Relaxed structures from a DFT study of interstitial H in amorphous In-Ga-Zn oxide (In:Ga:Zn = 4:1:1)

They can include metastable forms and reference structures, such as a clean host or a free molecule. Learned potentials proposed many of the starting structures, and made any amorphous part.

A periodic cell (Ga12HIn48O102Zn12, charge -1), relaxed in r2SCAN:
175
Lattice="13.2307 0 0 0 13.2307 0 0 0 13.2307" pbc="T T T"
O 5.405 4.201 0.028
O 5.924 7.129 0.103
Ga 2.413 10.019 0.06
O 10.973 4.663 0.19
O 0.632 9.606 0.217
In 8.147 0.441 0.392
O 3.241 2.039 0.445
In 7.335 8.676 0.371
Ga 10.975 2.898 0.492
O 6.579 12.314 0.536
In 9.397 5.961 0.646
Ga 12.64 8.284 0.837
In 12.885 11.34 0.916
In 4.542 5.9 1.107
O 11.434 9.757 1.138
O 8.664 10.104 1.148
Zn 4.856 11.31 1.13
In 7.133 3.686 1.166
In 1.915 3.399 1.329
O 1.031 12.95 1.293
O 11.103 7.095 1.414
O 11.382 12.814 1.395
O 3.805 12.871 1.57
O 3.112 10.272 1.738
O 0.339 5.005 1.808
O 8.322 7.418 1.945
O 6.011 9.871 1.925
In 12.78 1.058 2.126
O 6.501 1.93 2.186
O 8.799 4.453 2.162
O 3.2 4.722 2.231
Ga 4.957 0.849 2.298
O 11.128 2.446 2.267
In 9.972 8.788 2.336
O 0.401 7.68 2.392
O 8.511 13.093 2.466
O 6.028 5.134 2.563
Zn 2.207 11.807 2.611
Zn 1.811 6.223 2.722
O 3.609 7.187 2.737
In 7.491 11.178 2.687
O 0.967 2.379 2.952
In 4.416 9.051 2.963
In 12.098 6.243 3.133
O 0.325 10.871 3.083
In 10.381 12.35 3.173
O 3.955 2.052 3.283
O 5.886 12.83 3.4
In 7.383 6.491 3.54
In 10.102 3.598 3.672
In 4.822 3.869 3.738
O 9.589 10.467 3.674
O 11.368 8.215 3.894
O 12.09 0.132 4.004
In 0.058 9.053 3.988
In 7.424 1.04 4.052
O 10.565 5.48 4.309
O 5.857 7.903 4.333
O 1.932 12.681 4.294
In 2.433 1.377 4.438
Zn 0.214 3.582 4.547
O 0.454 5.59 4.523
O 3.832 10.341 4.452
O 8.753 2.483 4.765
Zn 4.313 6.877 4.853
O 8.581 7.861 4.891
O 6.948 10.821 4.88
O 6.113 2.688 5.039
In 0.142 11.955 4.99
O 9.512 13.023 5.031
O 3.999 5.08 5.151
O 7.62 5.279 5.183
O 1.514 8.109 5.171
In 5.12 11.924 5.162
O 11.665 2.953 5.284
In 10.328 9.261 5.434
O 1.464 2.633 5.647
O 12.255 10.216 5.65
In 11.13 0.917 5.764
In 7.052 8.944 5.82
O 3.893 0.329 5.927
Ga 7.662 3.573 5.854
O 6.737 0.124 6.052
In 9.358 6.182 6.063
Ga 0.991 6.539 6.059
In 2.899 9.457 6.113
In 8.314 12.022 6.364
O 3.792 7.656 6.642
O 1.497 10.939 6.648
O 10.657 7.62 6.726
In 5.364 1.666 6.771
O 8.833 10.029 6.756
O 12.52 12.855 6.779
O 9.391 4.274 7.001
Zn 3.691 4.867 6.988
O 4.415 10.905 6.989
O 1.67 5.117 7.122
In 11.268 3.452 7.39
In 2.799 12.412 7.355
O 10.252 1.577 7.541
O 3.905 3.003 7.52
Zn 12.845 10.822 7.539
O 6.955 3.375 7.577
In 1.746 2.835 7.658
O 0.357 7.223 7.695
O 6.355 8.677 7.836
O 12.919 2.435 8.147
O 8.135 6.284 8.079
O 1.983 0.832 8.341
In 11.729 7.746 8.412
O 9.078 12.249 8.358
O 12.072 5.171 8.474
In 4.674 7.35 8.521
Ga 8.166 4.481 8.594
Zn 9.525 10.344 8.624
In 13.017 0.469 8.717
Ga 0.737 5.543 8.73
O 11.484 9.852 8.669
O 5.32 1.091 8.804
O 4.276 5.367 8.795
In 5.053 10.579 8.931
Ga 9.787 0.616 9.03
Zn 5.323 3.49 9.035
Ga 7.549 7.739 8.997
O 0.25 11.78 9.241
O 3.396 11.932 9.367
Zn 6.889 0.288 9.486
O 1.494 3.837 9.541
O 8.844 8.824 9.631
O 4.09 8.934 9.74
O 9.607 4.082 9.84
O 6.455 11.704 9.917
In 3.491 0.883 9.957
O 8.384 1.303 10.001
O 11.318 0.538 10.07
O 6.92 4.133 10.128
Ga 11.13 5.075 10.106
O 1.619 6.364 10.137
O 10.951 6.939 10.224
O 6.274 7.128 10.206
O 0.803 9.493 10.298
Zn 1.88 11.151 10.315
O 4.12 2.972 10.606
In 12.287 10.581 10.594
In 3.012 4.822 10.676
Ga 9.809 8.168 11.089
O 1.669 1.047 11.17
In 0.544 2.762 11.248
O 12.349 4.284 11.178
In 8.412 2.983 11.32
In 1.35 7.924 11.408
In 4.876 8.191 11.625
O 10.693 9.669 11.565
In 6.341 5.522 11.683
O 4.522 0.29 11.758
O 4.208 6.068 11.782
In 5.875 11.685 11.904
O 6.385 9.599 11.977
In 11.141 0.32 12.203
O 2.233 11.489 12.204
O 12.362 11.9 12.172
In 4.918 2.3 12.439
O 1.546 4.149 12.545
O 8.837 7.501 12.46
O 3.015 8.464 12.537
O 9.376 12.44 12.48
O 13.056 7.208 12.601
O 7.02 2.019 12.691
O 8.075 4.711 12.667
O 9.689 1.948 12.8
H 4.406 10.898 12.762
In 2.517 0.166 13.008
O 12.477 1.938 13.032
In 12.947 5.225 13.025
Zn 10.003 10.712 13.049

A periodic cell (Ga12HIn48O102Zn12, charge -1), relaxed in HSE06:
175
Lattice="13.2307 0 0 0 13.2307 0 0 0 13.2307" pbc="T T T"
O 5.407 4.224 0.031
O 5.9 7.128 0.11
Ga 2.424 10.023 0.059
O 10.974 4.649 0.176
O 0.653 9.619 0.263
In 8.152 0.43 0.378
In 7.336 8.653 0.367
O 3.276 2.045 0.482
Ga 10.961 2.884 0.485
O 6.59 12.321 0.504
In 9.403 5.942 0.645
Ga 12.661 8.285 0.85
In 12.884 11.342 0.914
In 7.131 3.676 1.15
O 11.445 9.745 1.133
O 8.665 10.074 1.135
In 4.588 5.899 1.163
Zn 4.881 11.346 1.157
O 1.017 12.959 1.285
In 1.934 3.398 1.366
O 11.111 7.083 1.413
O 11.386 12.791 1.426
O 3.795 12.886 1.581
O 3.142 10.281 1.729
O 0.317 5.027 1.856
O 8.328 7.393 1.95
O 6.027 9.892 1.943
In 12.768 1.047 2.134
O 8.818 4.396 2.112
O 6.446 1.973 2.22
O 3.2 4.755 2.224
Ga 4.912 0.883 2.319
O 11.135 2.441 2.259
In 9.982 8.775 2.311
O 0.399 7.691 2.415
O 8.487 13.082 2.47
O 6.05 5.126 2.586
Zn 2.196 11.812 2.602
Zn 1.811 6.246 2.694
In 7.527 11.151 2.698
O 3.626 7.214 2.755
O 0.955 2.373 2.948
In 4.433 9.074 2.962
In 12.098 6.241 3.139
O 0.336 10.861 3.097
In 10.368 12.354 3.18
O 3.925 2.081 3.322
O 5.853 12.858 3.411
In 7.383 6.508 3.558
O 9.581 10.462 3.645
In 10.087 3.578 3.654
In 4.856 3.859 3.759
O 11.359 8.22 3.882
O 12.084 0.121 4.008
In 7.385 1.048 4.038
In 0.043 9.055 3.998
O 10.563 5.451 4.285
O 5.876 7.911 4.322
O 1.908 12.701 4.287
In 2.4 1.386 4.446
O 3.85 10.339 4.463
Zn 0.199 3.594 4.571
O 0.405 5.603 4.572
O 8.732 2.47 4.736
Zn 4.308 6.9 4.843
O 8.586 7.847 4.899
O 6.946 10.826 4.876
In 0.136 11.95 4.98
O 9.533 13.007 5.041
O 6.111 2.681 5.069
O 4.058 5.091 5.144
O 7.655 5.257 5.162
O 1.472 8.132 5.213
In 5.121 11.926 5.165
O 11.655 2.929 5.292
In 10.325 9.251 5.418
O 12.239 10.223 5.638
O 1.474 2.657 5.658
In 11.137 0.902 5.764
In 7.07 8.948 5.8
O 3.877 0.316 5.932
Ga 7.676 3.561 5.86
O 6.729 0.117 6.044
In 9.378 6.157 6.049
Ga 0.954 6.554 6.085
In 2.89 9.475 6.104
In 8.311 12.03 6.351
O 3.797 7.694 6.62
O 1.5 10.952 6.647
O 10.655 7.609 6.707
O 8.849 10.047 6.725
In 5.339 1.646 6.764
O 12.531 12.853 6.772
O 9.409 4.252 6.991
Zn 3.671 4.851 6.959
O 4.405 10.921 7.001
O 1.666 5.137 7.136
In 11.274 3.427 7.386
In 2.784 12.422 7.361
O 10.272 1.554 7.544
O 3.899 2.997 7.519
Zn 12.837 10.827 7.533
O 6.979 3.373 7.584
In 1.741 2.827 7.67
O 0.305 7.208 7.721
O 6.401 8.611 7.78
O 12.925 2.421 8.145
O 8.192 6.257 8.081
O 1.979 0.834 8.356
In 11.683 7.747 8.409
O 9.031 12.254 8.353
O 12.068 5.127 8.48
In 4.721 7.371 8.467
Ga 8.195 4.466 8.598
Zn 9.513 10.343 8.607
In 12.995 0.464 8.708
O 4.315 5.394 8.734
Ga 0.715 5.537 8.737
O 11.479 9.848 8.665
O 5.311 1.081 8.789
In 4.993 10.625 8.948
Ga 9.766 0.609 9.027
Zn 5.363 3.472 9.01
Ga 7.577 7.71 8.972
O 0.222 11.786 9.253
O 3.36 11.948 9.372
Zn 6.88 0.275 9.479
O 1.512 3.839 9.546
O 8.856 8.806 9.614
O 4.137 8.925 9.705
O 9.616 4.066 9.857
O 6.414 11.7 9.932
In 3.492 0.9 9.965
O 8.371 1.3 10.005
O 11.298 0.511 10.054
O 6.936 4.13 10.13
Ga 11.14 5.057 10.115
O 1.621 6.36 10.128
O 10.946 6.925 10.214
O 6.309 7.126 10.191
O 0.795 9.507 10.346
Zn 1.843 11.19 10.352
In 3.086 4.863 10.54
O 4.142 2.991 10.592
In 12.27 10.568 10.593
Ga 9.803 8.154 11.085
O 1.695 1.085 11.199
O 12.384 4.31 11.185
In 0.577 2.794 11.283
In 8.401 2.98 11.326
In 1.355 7.911 11.398
O 10.681 9.657 11.549
In 4.885 8.177 11.598
In 6.345 5.523 11.671
O 4.243 6.075 11.691
O 4.521 0.323 11.752
In 5.861 11.671 11.912
O 6.363 9.584 12.005
In 11.143 0.319 12.179
O 2.235 11.513 12.231
O 12.325 11.875 12.176
In 4.909 2.326 12.438
O 8.847 7.491 12.468
O 3.022 8.493 12.485
O 9.395 12.447 12.493
O 1.497 4.119 12.639
O 13.108 7.2 12.635
O 7.011 2.03 12.72
O 8.065 4.717 12.657
O 9.668 1.945 12.797
H 4.395 10.941 12.756
In 2.531 0.186 13.022
O 12.438 1.911 13.004
Zn 10.014 10.707 13.042
In 12.942 5.225 13.066

A periodic cell (Ga12HIn48O102Zn12, charge -1), relaxed in r2SCAN:
175
Lattice="13.2307 0 0 0 13.2307 0 0 0 13.2307" pbc="T T T"
O 10.965 4.627 0.191
O 2.704 6.118 0.161
In 8.048 0.296 0.27
In 7.202 8.695 0.341
O 0.732 9.717 0.319
O 6.33 12.371 0.28
Ga 10.901 2.857 0.476
In 9.397 5.957 0.622
O 3.44 1.978 0.683
Ga 12.726 8.321 0.766
In 12.902 11.369 0.993
In 7.082 3.723 1.099
O 11.478 9.743 1.116
O 8.653 10.036 1.092
In 4.585 5.904 1.196
O 0.99 13.043 1.238
O 11.131 7.061 1.383
O 11.372 12.824 1.427
Zn 5.071 11.491 1.48
O 3.642 12.781 1.531
In 1.945 3.33 1.563
O 3.347 10.191 1.568
O 0.363 5.015 1.89
O 8.281 7.394 1.906
O 6.121 9.876 2.028
O 8.807 4.357 2.058
Ga 4.528 1.041 2.182
In 12.785 1.074 2.202
O 6.122 2.155 2.216
Zn 1.908 6.342 2.208
O 11.117 2.417 2.258
O 3.297 4.63 2.318
O 0.423 7.698 2.349
In 10.003 8.719 2.264
O 8.354 13.047 2.443
O 6.085 5.15 2.537
Zn 2.329 11.692 2.672
O 3.643 7.196 2.78
In 7.67 11.011 2.818
In 4.466 9.05 2.974
O 0.871 2.42 3.149
O 0.466 10.861 3.084
In 12.153 6.232 3.164
In 10.326 12.457 3.181
O 5.615 12.918 3.26
O 3.708 2.076 3.447
In 10.039 3.57 3.639
In 7.396 6.503 3.561
O 9.633 10.467 3.602
In 4.811 3.831 3.687
In 7.126 1.121 3.9
O 11.383 8.226 3.858
O 12.103 0.124 4.025
In 0.082 9.042 3.975
O 10.507 5.468 4.201
O 5.858 7.891 4.34
O 3.728 10.445 4.323
O 1.934 12.762 4.272
O 8.659 2.394 4.635
Zn 0.136 3.63 4.742
In 2.329 1.438 4.761
O 0.187 5.582 4.811
Zn 4.239 6.855 4.826
O 8.599 7.865 4.88
O 6.897 10.859 4.863
O 3.898 5.046 5.05
In 0.187 11.963 4.982
O 6.031 2.721 5.075
O 7.706 5.226 5.144
In 5.034 12.035 5.091
O 9.624 12.943 5.103
O 1.476 8.117 5.215
O 11.616 2.938 5.443
In 10.353 9.276 5.4
O 12.275 10.245 5.614
In 11.166 0.903 5.813
Ga 7.671 3.514 5.802
In 7.061 8.957 5.788
O 6.675 0.164 5.924
O 3.869 0.42 6.037
O 1.265 2.644 5.974
In 9.429 6.143 6.035
In 2.9 9.502 6.047
Ga 0.959 6.571 6.162
In 8.236 12.073 6.314
O 3.846 7.76 6.561
O 1.523 10.977 6.632
O 10.703 7.627 6.678
O 8.863 10.091 6.684
O 12.611 12.899 6.809
In 5.42 1.731 6.913
Zn 3.765 4.81 6.879
O 4.429 10.949 6.889
O 9.469 4.242 6.996
O 1.777 5.257 7.317
In 2.808 12.436 7.414
O 7.1 3.2 7.532
Zn 12.896 10.823 7.525
In 11.32 3.437 7.576
O 10.431 1.523 7.68
O 3.891 3.026 7.734
O 0.387 7.356 7.796
O 6.433 8.748 7.8
In 1.745 2.998 7.948
O 5.104 5.429 8.082
O 8.259 6.281 8.059
O 1.979 0.89 8.378
In 4.752 7.335 8.429
In 11.688 7.786 8.412
O 8.873 12.288 8.362
Ga 8.197 4.445 8.526
O 12.151 5.209 8.507
O 11.503 9.918 8.647
Zn 9.543 10.413 8.553
In 13.039 0.421 8.778
O 5.344 0.898 8.826
O 12.963 2.499 8.821
In 5.144 10.555 8.786
Ga 0.824 5.752 8.933
Ga 7.649 7.763 8.913
Ga 9.765 0.551 9.085
Zn 5.197 3.814 9.169
O 0.384 11.74 9.232
O 3.462 11.906 9.362
Zn 6.94 0.115 9.529
O 4.094 8.937 9.56
O 8.907 8.892 9.571
O 9.682 4.045 9.809
O 1.634 4.175 9.801
In 3.495 0.964 9.92
O 11.281 0.201 10.076
O 8.378 1.242 10.074
O 6.98 4.137 10.073
Ga 11.149 5.13 10.122
O 6.367 11.585 10.051
O 10.904 6.976 10.212
O 6.481 7.321 10.252
Zn 2.045 10.977 10.273
O 0.831 9.518 10.484
In 12.326 10.653 10.591
O 4.104 3.025 10.695
O 4.316 6.073 10.872
In 1.236 7.595 10.958
In 0.359 2.723 11.142
Ga 9.789 8.224 11.076
O 1.677 1.085 11.204
O 12.417 4.452 11.21
In 8.429 2.982 11.302
In 4.779 8.134 11.448
In 2.93 4.7 11.463
In 6.403 5.605 11.56
O 10.755 9.677 11.55
O 4.39 0.386 11.753
In 5.269 11.692 11.838
O 2.939 11.349 12.136
In 11.148 0.256 12.24
O 2.854 8.351 12.234
O 12.505 11.924 12.21
O 5.762 9.729 12.331
In 4.967 2.296 12.471
O 8.789 7.584 12.452
O 9.409 12.357 12.508
O 8.07 4.739 12.613
O 13.136 7.204 12.586
O 1.43 3.816 12.72
O 9.63 1.888 12.785
O 7.023 2.051 12.761
O 12.367 1.929 12.904
In 2.468 0.156 12.981
H 2.739 7.045 13.011
O 5.325 4.32 13.078
In 12.95 5.227 13.122
Zn 10.036 10.634 13.057
O 5.826 7.101 13.167
Ga 2.497 9.87 13.2

A periodic cell (Ga12HIn48O102Zn12, charge -1), relaxed in HSE06:
175
Lattice="13.2307 0 0 0 13.2307 0 0 0 13.2307" pbc="T T T"
O 10.969 4.621 0.169
O 2.716 6.157 0.2
In 8.037 0.301 0.285
In 7.208 8.682 0.335
O 0.755 9.733 0.349
O 6.334 12.37 0.288
Ga 10.91 2.849 0.449
In 9.401 5.944 0.612
O 3.437 2.007 0.686
Ga 12.752 8.327 0.773
In 12.887 11.369 0.985
In 7.078 3.718 1.092
O 11.488 9.725 1.103
O 8.663 10.001 1.089
In 4.598 5.901 1.196
O 0.981 13.035 1.224
O 11.137 7.039 1.389
Zn 5.092 11.552 1.547
O 3.638 12.823 1.532
O 11.388 12.819 1.471
In 1.944 3.37 1.56
O 3.357 10.226 1.581
O 0.368 5.03 1.869
O 8.299 7.374 1.914
O 8.816 4.326 2.01
O 6.132 9.897 2.032
Ga 4.522 1.076 2.187
In 12.793 1.055 2.243
O 6.139 2.14 2.208
O 11.149 2.427 2.233
Zn 1.923 6.374 2.179
In 10.021 8.698 2.245
O 3.306 4.645 2.326
O 0.422 7.704 2.361
O 6.093 5.149 2.543
O 8.347 13.019 2.456
Zn 2.292 11.733 2.64
O 3.667 7.225 2.783
In 7.704 10.975 2.818
In 4.48 9.076 2.964
O 0.884 2.42 3.122
O 0.448 10.861 3.096
In 12.165 6.224 3.158
In 10.325 12.452 3.197
O 5.589 12.931 3.275
O 3.723 2.103 3.463
In 10.016 3.562 3.583
In 7.384 6.521 3.564
O 9.653 10.455 3.589
In 4.82 3.85 3.696
In 7.114 1.113 3.897
O 11.383 8.217 3.851
O 12.097 0.12 4.048
In 0.068 9.047 3.974
O 10.547 5.415 4.194
O 5.882 7.91 4.333
O 3.766 10.443 4.342
O 1.897 12.783 4.258
O 8.656 2.395 4.601
In 2.343 1.436 4.747
Zn 0.144 3.633 4.775
O 0.191 5.592 4.808
Zn 4.241 6.882 4.8
O 8.606 7.849 4.888
O 6.916 10.858 4.861
In 0.179 11.958 4.986
O 6.039 2.71 5.067
O 3.981 5.07 5.072
O 7.747 5.206 5.101
In 5.055 12.03 5.106
O 9.635 12.944 5.111
O 1.436 8.148 5.245
In 10.357 9.253 5.392
O 11.656 2.908 5.495
O 12.265 10.246 5.611
In 11.171 0.894 5.831
Ga 7.676 3.507 5.784
In 7.086 8.958 5.779
O 6.681 0.156 5.919
O 3.869 0.411 6.028
O 1.323 2.656 5.966
In 9.445 6.114 6.015
In 2.886 9.531 6.028
Ga 0.931 6.585 6.171
In 8.246 12.071 6.305
O 3.832 7.8 6.524
O 1.529 11.002 6.631
O 10.697 7.605 6.67
O 8.879 10.093 6.659
O 12.61 12.891 6.817
In 5.411 1.736 6.902
Zn 3.73 4.819 6.887
O 4.428 10.964 6.907
O 9.479 4.234 6.999
O 1.754 5.264 7.309
In 2.813 12.453 7.412
O 7.097 3.209 7.51
Zn 12.887 10.828 7.526
In 11.318 3.418 7.581
O 10.431 1.512 7.688
O 3.891 3.029 7.725
O 0.349 7.334 7.814
O 6.452 8.717 7.773
In 1.749 2.975 7.951
O 8.244 6.257 8.045
O 5.016 5.464 8.134
O 8.867 12.274 8.345
O 1.98 0.883 8.395
In 4.762 7.39 8.352
In 11.661 7.782 8.407
Ga 8.198 4.433 8.522
O 12.146 5.17 8.51
Zn 9.531 10.391 8.542
O 11.5 9.901 8.645
In 13.02 0.41 8.781
O 5.314 0.893 8.805
O 12.97 2.473 8.833
In 5.1 10.592 8.812
Ga 0.808 5.733 8.93
Ga 7.637 7.728 8.91
Ga 9.743 0.537 9.077
Zn 5.184 3.828 9.171
O 0.351 11.74 9.254
O 3.428 11.912 9.359
Zn 6.904 0.135 9.543
O 4.129 8.93 9.553
O 8.899 8.858 9.552
O 9.672 4.044 9.822
O 1.634 4.161 9.784
In 3.492 0.958 9.936
O 11.257 0.19 10.065
O 8.366 1.239 10.068
O 6.975 4.127 10.07
Ga 11.146 5.119 10.12
O 6.324 11.606 10.068
O 10.898 6.966 10.197
O 6.487 7.297 10.264
Zn 2.015 11.006 10.303
O 0.822 9.524 10.513
In 12.31 10.629 10.593
O 4.101 3.021 10.705
O 4.327 6.048 10.959
In 1.249 7.605 10.965
In 0.359 2.728 11.141
Ga 9.778 8.208 11.065
O 1.692 1.103 11.227
O 12.434 4.469 11.201
In 8.418 2.977 11.302
In 2.914 4.692 11.438
In 4.794 8.116 11.441
O 10.718 9.68 11.52
In 6.401 5.59 11.567
O 4.399 0.389 11.759
In 5.271 11.681 11.874
In 11.125 0.257 12.208
O 2.873 8.372 12.23
O 2.947 11.366 12.151
O 12.434 11.893 12.217
O 5.778 9.712 12.316
In 4.963 2.302 12.474
O 8.805 7.575 12.458
O 9.405 12.372 12.548
O 8.065 4.732 12.602
O 13.156 7.213 12.596
O 1.432 3.841 12.713
O 9.614 1.891 12.785
O 12.338 1.923 12.822
O 7.014 2.041 12.758
In 2.481 0.178 12.992
H 2.757 7.066 13.028
Zn 10.034 10.631 13.046
O 5.345 4.306 13.106
In 12.941 5.242 13.113
O 5.84 7.097 13.182
Ga 2.517 9.881 13.211
